Relaxed structures: HfAgGe2

In HfAgGe2, one Ge atom in 16 (next to 4 Ge and 4 Hf) was replaced by Al, Si or Sn. All runs used one cell of 32 atoms, in which the atoms and the lattice relaxed.

Al substituting for Ge (next to 4 Ge and 4 Hf) in HfAgGe2 (P4/nmm), 1 in 16, relaxed in r2SCAN:
{"group": "I-4m2", "cell": {"a": 7.688, "c": 19.194}, "sites": [["Ag", "2c", 0, 0.5, 0.25], ["Ag", "2d", 0, 0.5, 0.75], ["Ag", "4e", 0, 0, 0.2488], ["Ag", "8h", 0.2492, 0.2508, 0.75], ["Al", "2a", 0, 0, 0], ["Ge", "2b", 0, 0, 0.5], ["Ge", "4f", 0, 0.5, 0], ["Ge", "8g", 0.2462, 0.2462, 0], ["Ge", "8i", 0, 0.247, 0.3526], ["Ge", "8i", 0, 0.2471, 0.8554], ["Hf", "8i", 0, 0.25, 0.6116], ["Hf", "8i", 0, 0.2559, 0.1136]]}

Al substituting for Ge (next to 4 Ge and 4 Hf) in HfAgGe2 (P4/nmm), 1 in 16, relaxed in PBEsol:
{"group": "I-4m2", "cell": {"a": 7.678, "c": 18.776}, "sites": [["Ag", "2c", 0, 0.5, 0.25], ["Ag", "2d", 0, 0.5, 0.75], ["Ag", "4e", 0, 0, 0.2493], ["Ag", "8h", 0.2492, 0.2508, 0.75], ["Al", "2a", 0, 0, 0], ["Ge", "2b", 0, 0, 0.5], ["Ge", "4f", 0, 0.5, 0], ["Ge", "8g", 0.2467, 0.2467, 0], ["Ge", "8i", 0, 0.2471, 0.8553], ["Ge", "8i", 0, 0.2473, 0.3534], ["Hf", "8i", 0, 0.2503, 0.6128], ["Hf", "8i", 0, 0.2556, 0.1147]]}

Si substituting for Ge (next to 4 Ge and 4 Hf) in HfAgGe2 (P4/nmm), 1 in 16, relaxed in r2SCAN:
{"group": "I-4m2", "cell": {"a": 7.676, "c": 19.186}, "sites": [["Ag", "2c", 0, 0.5, 0.25], ["Ag", "2d", 0, 0.5, 0.75], ["Ag", "4e", 0, 0, 0.2504], ["Ag", "8h", 0.2499, 0.2501, 0.25], ["Ge", "2b", 0, 0, 0.5], ["Ge", "4f", 0, 0.5, 0.5001], ["Ge", "8g", 0.2464, 0.2464, 0], ["Ge", "8i", 0, 0.2505, 0.8533], ["Ge", "8i", 0, 0.2507, 0.3535], ["Hf", "8i", 0, 0.2474, 0.1112], ["Hf", "8i", 0, 0.2496, 0.6115], ["Si", "2a", 0, 0, 0]]}

Si substituting for Ge (next to 4 Ge and 4 Hf) in HfAgGe2 (P4/nmm), 1 in 16, relaxed in PBEsol:
{"group": "I-4m2", "cell": {"a": 7.663, "c": 18.771}, "sites": [["Ag", "2c", 0, 0.5, 0.25], ["Ag", "2d", 0, 0.5, 0.75], ["Ag", "4e", 0, 0, 0.2504], ["Ag", "8h", 0.25, 0.25, 0.25], ["Ge", "2b", 0, 0, 0.5], ["Ge", "4f", 0, 0.5, 0], ["Ge", "8g", 0.2466, 0.2466, 0], ["Ge", "8i", 0, 0.2505, 0.8537], ["Ge", "8i", 0, 0.2508, 0.3538], ["Hf", "8i", 0, 0.2473, 0.1124], ["Hf", "8i", 0, 0.2496, 0.6126], ["Si", "2a", 0, 0, 0]]}

Sn substituting for Ge (next to 4 Ge and 4 Hf) in HfAgGe2 (P4/nmm), 1 in 16, relaxed in r2SCAN:
{"group": "I-4m2", "cell": {"a": 7.726, "c": 19.239}, "sites": [["Ag", "2c", 0, 0.5, 0.25], ["Ag", "2d", 0, 0.5, 0.75], ["Ag", "4e", 0, 0, 0.2488], ["Ag", "8h", 0.2496, 0.2504, 0.75], ["Ge", "2b", 0, 0, 0.5], ["Ge", "4f", 0, 0.5, 0.0004], ["Ge", "8g", 0.2444, 0.2444, 0.5], ["Ge", "8i", 0, 0.2468, 0.3521], ["Ge", "8i", 0, 0.2485, 0.853], ["Hf", "8i", 0, 0.2506, 0.6119], ["Hf", "8i", 0, 0.2582, 0.1142], ["Sn", "2a", 0, 0, 0]]}

Sn substituting for Ge (next to 4 Ge and 4 Hf) in HfAgGe2 (P4/nmm), 1 in 16, relaxed in PBEsol:
{"group": "I-4m2", "cell": {"a": 7.712, "c": 18.83}, "sites": [["Ag", "2c", 0, 0.5, 0.25], ["Ag", "2d", 0, 0.5, 0.75], ["Ag", "4e", 0, 0, 0.249], ["Ag", "8h", 0.2496, 0.2504, 0.75], ["Ge", "2b", 0, 0, 0.5], ["Ge", "4f", 0, 0.5, 0.0002], ["Ge", "8g", 0.2444, 0.2444, 0.5], ["Ge", "8i", 0, 0.2468, 0.3526], ["Ge", "8i", 0, 0.2485, 0.8533], ["Hf", "8i", 0, 0.2508, 0.6131], ["Hf", "8i", 0, 0.2583, 0.1151], ["Sn", "2a", 0, 0, 0]]}
